Relaxed structures from a DFT study of an N vacancy near the interface of SiO2 on Si3N4

They can include metastable forms and reference structures, such as a clean host or a free molecule. Learned potentials proposed many of the starting structures, and made any amorphous part.

A periodic cell (H22N161O150Si194, charge +2, net moment 1 μB), relaxed in HSE06:
527
Lattice="11.3 11.3 0 -11.3 11.3 0 0.0291 0.0511 25.4063" pbc="T T T"
O -4.998 10.147 0.143
O 6.305 10.151 0.144
Si -4.428 8.629 0.244
Si 6.867 8.631 0.24
N 1.788 6.471 0.35
Si -8.081 9.729 0.307
Si 3.216 9.733 0.309
O -0.794 10.591 0.331
O 10.503 10.588 0.322
N 1.796 17.772 0.348
O -2.289 5.901 0.369
N -0.581 7.874 0.444
O -2.301 17.21 0.366
N -0.577 19.171 0.436
Si -1.668 2.261 0.7
Si -1.662 13.553 0.696
O 5 5.925 0.789
N -7.104 8.368 0.813
N 4.195 8.372 0.811
O 5.006 17.225 0.802
O -0.216 2.951 0.95
N 1.68 9.266 0.885
N 1.681 20.565 0.88
O -0.212 14.248 0.955
Si 1.157 2.031 1.054
N -7.523 11.145 1.093
N 3.781 11.148 1.095
Si 1.161 13.33 1.071
Si -5.171 16.098 1.074
Si 6.137 16.101 1.093
N -2.995 3.101 1.318
Si 3.483 3.839 1.326
Si -5.791 10.91 1.286
Si 5.513 10.914 1.289
N -3 14.393 1.289
Si 3.488 15.138 1.339
Si -1.289 6.619 1.414
Si -1.288 17.917 1.404
N -5.032 12.336 1.627
N 6.276 12.338 1.638
O 2.554 2.554 1.683
O 2.56 13.853 1.7
N -6.209 14.816 1.724
N 5.097 14.818 1.742
N -4.669 7.968 1.833
N 6.625 7.967 1.827
N -2.03 12.176 1.838
N 9.271 12.175 1.833
Si -0.674 11.131 1.886
Si 10.627 11.131 1.875
N -0.096 5.513 2.019
Si 1.524 6.136 1.971
N -0.093 16.812 2.004
Si 1.527 17.437 1.967
Si -3.523 12.896 2.075
Si 7.784 12.898 2.091
N 0.687 0.884 2.209
N 0.684 12.186 2.225
N 2.723 4.973 2.341
N 2.722 16.273 2.347
N -4.184 5.285 2.447
Si -6.266 8.418 2.371
Si 5.031 8.419 2.369
N -4.187 16.58 2.423
Si 1.302 9.193 2.575
Si 1.304 20.493 2.57
Si -5.78 13.459 2.721
Si 5.526 13.459 2.734
Si -3.262 3.896 2.825
N -6.098 10.056 2.805
N 5.206 10.055 2.806
Si -3.264 15.192 2.796
N -2.147 7.106 2.91
H -1.027 9.06 2.945
N -0.315 9.777 2.861
Si -7.544 11.02 2.882
Si 3.757 11.018 2.884
Si -3.908 18.218 2.935
N -2.152 18.406 2.895
H -1.026 20.359 2.925
N -0.315 21.079 2.856
Si -3.902 6.929 2.954
N 1.469 7.544 3.087
N 1.472 18.845 3.081
N -4.223 13.848 3.413
N 7.082 13.844 3.436
Si -0.317 15.91 3.446
Si -0.317 4.621 3.468
H 3.608 6.899 3.46
N -8.918 10.181 3.515
N 2.383 10.183 3.512
H 3.639 18.169 3.456
N -6.997 12.568 3.632
N 4.313 12.562 3.642
N 0.881 3.427 3.743
N -6.897 7.485 3.685
N 4.395 7.486 3.682
N 0.88 14.724 3.747
N -1.804 15.137 3.729
Si 0.722 1.699 3.808
N -1.804 3.847 3.768
Si 2.385 4.242 3.844
Si 0.711 12.993 3.829
Si 2.381 15.538 3.849
H -1.546 1.925 4.084
H -1.576 13.139 4.065
N -0.827 1.307 4.431
Si -1.644 6.716 4.543
N -0.831 12.586 4.455
Si -1.65 17.997 4.517
N -4.474 7.372 4.587
N 6.814 7.355 4.571
N -0.142 17.29 4.643
N 2.41 5.663 4.736
N -0.143 5.987 4.668
Si 1.337 6.912 4.727
N 2.41 16.962 4.741
Si 1.338 18.212 4.718
N -9.349 12.436 4.905
N 1.961 12.438 4.912
N 3.423 3.519 5
N 3.432 14.819 5
N -2.851 5.551 5.147
Si 5.23 7.189 5.143
Si -9.414 10.715 5.09
Si 1.886 10.712 5.088
Si -7.781 13.157 5.098
Si 3.525 13.157 5.098
N -2.863 16.828 5.101
Si -6.06 7.203 5.151
H -3.884 13.75 5.193
H 7.432 13.777 5.192
Si -2.263 15.295 5.444
Si -2.249 4.025 5.486
N 0.323 10.407 5.673
Si 10.269 11.601 5.718
N 0.302 21.71 5.659
Si -1.023 11.606 5.777
N -2.056 19.054 5.842
Si -3.515 6.851 5.929
N -2.038 7.782 5.852
Si -3.528 18.11 5.896
Si 3.282 4.973 5.97
N 4.84 5.665 6.036
N -3.242 13.998 5.957
N 8.072 14.006 5.968
Si 3.311 16.281 5.958
N 4.867 16.961 6.018
N 8.886 10.64 6.135
N 1.857 7.682 6.223
N 3.072 10.124 6.226
N 1.84 18.991 6.217
N -8.264 10.14 6.258
N -2.388 10.687 6.276
H -0.438 16.279 6.337
H -5.771 10.649 6.448
H 5.564 10.669 6.439
H -0.486 5.003 6.483
N 5.069 8.275 6.541
N -6.252 8.268 6.55
N -1.119 15.593 6.641
N -1.146 4.277 6.737
N -7.14 12.824 6.682
N 4.194 12.82 6.688
Si -7.958 8.517 6.796
Si 3.351 8.503 6.79
Si -2.014 9.09 6.891
Si -2.023 20.363 6.861
Si -7.045 11.127 6.972
Si 4.259 11.115 6.956
N -0.71 0.792 7.319
N -0.569 12.147 7.316
N 2.22 5.133 7.374
N -4.304 6.555 7.403
Si 0.353 10.636 7.374
N 2.296 16.457 7.38
Si -5.516 16.556 7.425
Si 5.782 16.583 7.429
N -4.298 17.849 7.38
Si 0.298 21.92 7.354
Si 7.876 10.902 7.488
Si -3.84 13.782 7.545
Si 7.46 13.835 7.542
N -5.249 14.83 7.646
Si 1.824 6.775 7.749
N -3.619 9.162 7.731
N 7.689 9.207 7.734
Si -3.338 10.895 7.744
N 6.048 14.842 7.654
Si 1.835 18.077 7.734
Si -4.983 8.137 7.842
Si 6.321 8.119 7.812
N -4.526 12.169 7.922
N 6.844 12.172 7.939
N -0.547 9.288 7.951
N -0.626 20.598 7.963
N -9.767 11.51 8.127
N 1.643 11.512 8.123
Si -6.645 13.84 8.079
Si 4.673 13.838 8.089
Si -1.043 15.088 8.228
Si -1.096 3.776 8.342
N 3.184 7.662 8.318
N 0.598 14.455 8.269
N 3.154 18.989 8.33
N 0.51 3.087 8.431
Si 0.537 12.791 8.399
Si 0.375 1.428 8.451
N -2.37 14.013 8.495
N -2.44 2.698 8.569
Si 1.907 4.033 8.642
Si 1.971 15.353 8.634
N 4.221 10.81 8.678
N -7.139 10.853 8.704
N 4.909 5.516 8.849
N -8.067 14.378 8.859
N 3.287 14.383 8.903
N 4.901 16.843 8.852
N 0.57 18.234 8.925
N 0.585 6.958 8.952
N -2.434 11.159 9.178
Si 5.653 11.623 9.206
Si -5.669 11.671 9.235
Si 0.239 8.612 9.294
Si 0.209 19.883 9.271
Si 4.319 6.995 9.424
N 5.673 8.103 9.433
Si -8.769 10.975 9.392
Si 2.589 10.972 9.419
Si 4.297 18.319 9.435
N -5.688 8.151 9.453
Si 9.165 12.605 9.543
Si -1.888 12.749 9.56
N -1.089 16.163 9.582
H -6.013 16.257 9.604
H 5.29 16.299 9.612
N -1.093 4.864 9.658
N 5.111 13.114 9.709
N -6.255 13.151 9.711
N 1.706 9.548 9.842
N 1.635 20.845 9.834
N -0.467 1 9.941
H -1.995 5.117 10.035
N -0.207 12.561 9.954
N 1.703 4.837 10.166
Si 0.255 5.761 10.226
N 6.541 10.6 10.213
H -1.83 15.931 10.227
N 1.721 16.126 10.169
Si 0.255 17.016 10.185
N -4.846 10.656 10.284
Si -7.795 13.597 10.393
Si 3.58 13.584 10.432
N -9.023 12.321 10.606
Si -3.26 11.196 10.667
N 2.418 12.293 10.653
Si -5.424 9.142 10.83
Si 6.006 9.071 10.79
N -0.378 8.701 10.891
N -0.44 19.953 10.866
N 3.894 6.497 11.019
N 8.214 12.816 10.957
N -2.852 12.89 10.958
N 3.863 17.795 11.028
H -2.527 18.255 11.009
H -2.465 7.046 11.068
Si 0.567 0.812 11.315
Si 2.935 5.032 11.338
Si 2.948 16.319 11.35
Si 1.193 9.232 11.443
Si 0.644 12.171 11.361
Si 1.145 20.497 11.436
Si 7.282 11.443 11.466
N -7.67 14.763 11.696
N 3.687 14.768 11.729
Si -1.33 18.757 11.678
Si -1.296 7.566 11.793
O 7.256 8.743 11.842
N -0.135 17.528 11.846
N -0.081 6.299 11.862
O -4.239 8.755 11.905
N -6.823 9.173 11.89
N 4.637 9.163 11.856
N -10.427 10.657 12.241
N 0.96 10.693 12.247
N -2.596 10.779 12.221
Si -7.525 7.647 12.302
Si 3.825 7.669 12.277
N 8.719 10.898 12.34
N 2.11 8.069 12.377
Si 9.141 12.59 12.438
N 2.029 19.322 12.371
N -0.485 1.699 12.503
Si -2.217 12.492 12.476
N -0.506 12.918 12.58
N 6.084 11.418 12.736
O 2.281 5.455 12.773
O 2.241 16.725 12.775
Si 1.22 6.669 12.934
O -5.741 16.012 12.944
O 5.578 16.093 12.92
Si 1.168 17.92 12.922
Si 8.162 9.496 12.986
Si -3.855 9.948 12.989
N -5.209 11.067 13.008
Si 4.756 10.345 13.148
Si -6.821 14.802 13.243
N -1.845 19.522 13.237
N -1.672 8.196 13.334
Si -6.678 10.242 13.291
Si 4.513 14.897 13.303
O -8.055 11.088 13.437
O 3.342 11.097 13.388
O 8.068 13.189 13.531
H -1.095 9.002 13.551
O -3.279 12.978 13.632
O -5.931 13.517 13.567
N -6.642 7.087 13.74
N 4.703 7.091 13.716
Si -9.614 10.758 13.737
Si 1.78 10.784 13.73
H -1.041 19.997 13.653
O 5.439 13.689 13.808
Si -5.284 6.004 13.906
O -3.836 6.784 13.885
Si -4.796 12.454 13.928
Si 6.589 12.604 13.909
Si -5.349 17.212 13.937
O -3.836 17.929 13.921
Si 0.122 1.95 14.085
Si 0.13 13.211 14.122
O 1.109 3.198 14.244
O 1.085 14.498 14.284
O 0.941 6.949 14.512
Si -2.88 7.97 14.526
O -10.322 11.954 14.502
O 1.093 11.978 14.519
O 0.764 18.25 14.469
O 3.564 3.719 14.598
N 7.681 9.347 14.633
N -3.734 9.462 14.639
O 3.536 15.099 14.614
Si -2.94 19.072 14.638
O 1.53 9.512 14.661
N 5.034 9.644 14.723
O 1.422 20.772 14.652
N -6.454 9.578 14.885
O -1.088 2.066 15.125
Si -6.79 7.951 15.229
Si 4.616 8.038 15.155
O -1.061 13.319 15.185
O -5.107 5.198 15.308
O 6.629 11.811 15.312
Si 2.217 3.334 15.442
Si 1.607 8.113 15.445
O -4.899 11.854 15.443
O -5.201 16.46 15.366
Si 1.499 19.366 15.435
Si 6.426 10.212 15.548
Si 2.213 14.642 15.459
Si -5.011 10.219 15.621
O 3.161 7.827 15.784
O 3.018 18.969 15.756
O -2.049 18.957 15.938
O -2.183 7.796 15.965
O 5.725 7.481 16.244
O -8.926 13.204 16.239
O -5.699 7.42 16.326
O 2.399 13.223 16.274
O 1.576 4.441 16.48
O 1.586 15.736 16.517
Si -1.057 1.977 16.738
Si -4.978 5.996 16.707
Si -4.998 17.315 16.724
O -0.797 5.827 16.825
Si -1.039 13.219 16.791
O 0.898 8.258 16.872
O -0.798 17.023 16.88
O 0.814 19.555 16.87
O 6.211 10.029 17.149
O 8.755 12.881 17.145
O 0.074 0.944 17.228
Si -2.003 6.817 17.237
O -5.14 9.999 17.229
O -2.539 12.855 17.185
O -3.485 6.135 17.317
O 0.102 12.188 17.255
O -3.483 17.433 17.294
Si -1.968 18.034 17.286
O -0.678 3.373 17.397
Si 0.218 4.7 17.382
Si -9.621 12.205 17.374
Si 1.708 12.196 17.389
Si 0.248 15.929 17.444
O -9.338 10.582 17.484
O 2.015 10.58 17.499
O -0.627 14.594 17.488
O 5.474 16.438 17.733
O -5.842 16.526 17.803
Si 1.254 9.261 18.111
Si 1.224 20.554 18.103
O -6.635 14.144 18.359
O 4.699 14.108 18.382
Si 7.995 13.116 18.542
O -4.037 14.59 18.549
Si -5.459 10.802 18.611
Si 5.868 10.792 18.562
Si -3.332 13.126 18.555
O 7.292 14.573 18.584
O -1.641 7.527 18.657
O -0.184 9.689 18.727
O -6.915 11.498 18.733
O 4.414 11.481 18.708
O -4.469 12.039 18.709
O 6.866 12.018 18.674
O -9.041 12.886 18.721
O 2.281 12.87 18.747
Si -5.51 15.248 18.739
Si 5.815 15.229 18.734
O -1.627 18.791 18.675
O -0.206 20.985 18.732
O 0.542 5.07 18.901
O 0.571 16.359 18.943
Si 3.851 12.948 19.131
Si -7.472 12.973 19.115
O 2.12 8.404 19.201
O 2.097 19.689 19.184
Si -1.314 8.859 19.544
Si -1.309 20.136 19.559
O 9.067 12.811 19.7
O -2.271 12.852 19.731
O -2.73 9.595 19.769
O 8.57 9.557 19.762
O 6.059 9.83 19.855
O -5.258 9.862 19.918
O 3.838 6.561 20.226
O -5.56 15.917 20.198
O 5.758 15.945 20.169
O 3.84 17.866 20.222
Si 0.724 4.968 20.499
Si 2.506 7.468 20.488
Si 0.751 16.258 20.541
Si 2.509 18.77 20.482
O 1.837 3.817 20.716
O -7.376 13.427 20.657
O 3.945 13.397 20.677
O 1.859 15.103 20.749
Si 7.366 9.835 20.826
Si -3.926 9.852 20.85
O 1.305 6.44 20.905
O 1.321 17.738 20.931
Si 4.834 5.608 21.099
O -0.694 8.758 21.051
Si 4.849 16.915 21.087
O -0.686 20.042 21.06
Si 8.966 12.289 21.23
O -0.653 4.542 21.295
Si -2.336 12.302 21.253
O -0.633 15.84 21.323
Si 3.126 3.245 21.505
O -3.635 11.332 21.494
O 7.657 11.322 21.453
Si 3.158 14.529 21.521
O -1.064 11.368 21.598
O 10.227 11.353 21.602
O 2.868 8.451 21.732
O 2.868 19.769 21.715
O 3.983 4.539 21.973
O -5.502 6.537 21.986
O 5.791 6.525 21.992
O -4.034 8.714 21.999
O 7.245 8.709 21.984
O 8.956 13.699 22.029
O 4.02 15.829 21.963
Si -0.466 9.968 22.137
O -2.332 13.703 22.067
Si -0.465 21.259 22.143
O -10.191 10.27 22.378
O 1.112 10.268 22.371
Si -1.269 3.547 22.459
Si -1.249 14.843 22.486
O 2.68 13.748 22.826
O -8.656 13.751 22.8
Si -4.484 7.409 22.874
Si 6.809 7.406 22.872
O -0.028 2.682 23.004
Si -9.117 9.213 22.965
Si 2.178 9.211 22.969
O -0.005 13.975 23.02
O -3.208 6.492 23.285
O -3.209 17.793 23.278
O -1.173 9.473 23.5
O -1.179 20.76 23.499
Si 1.399 2.939 23.673
O -1.985 4.323 23.69
O 1.452 4.617 23.747
Si 1.424 14.232 23.687
O -1.964 15.632 23.708
O 1.469 15.912 23.749
O 1.266 8.153 23.801
O 1.274 19.45 23.794
O 3.669 6.549 24.014
O 3.682 17.842 24.016
O -8.085 9.829 24.064
O 3.21 9.832 24.067
Si -2.969 5.366 24.439
N -5.183 7.788 24.396
N 6.111 7.792 24.39
Si -2.969 16.668 24.435
Si 2.535 5.505 24.582
Si 2.548 16.801 24.587
H -1.749 13.115 24.733
H 9.528 13.134 24.734
O 1.503 1.891 24.905
O 1.52 13.19 24.924
O -4.372 4.764 25.034
O -4.378 16.067 25.016
Si -6.586 7.164 25.138
Si 4.705 7.168 25.132
Si -1.34 9.275 25.09
Si -1.342 20.568 25.089
O 3.35 4.241 25.187
O 3.36 15.537 25.199
Si 1.072 7.993 25.389
O -2.856 8.893 25.365
O 8.442 8.888 25.367
Si 1.077 19.29 25.383
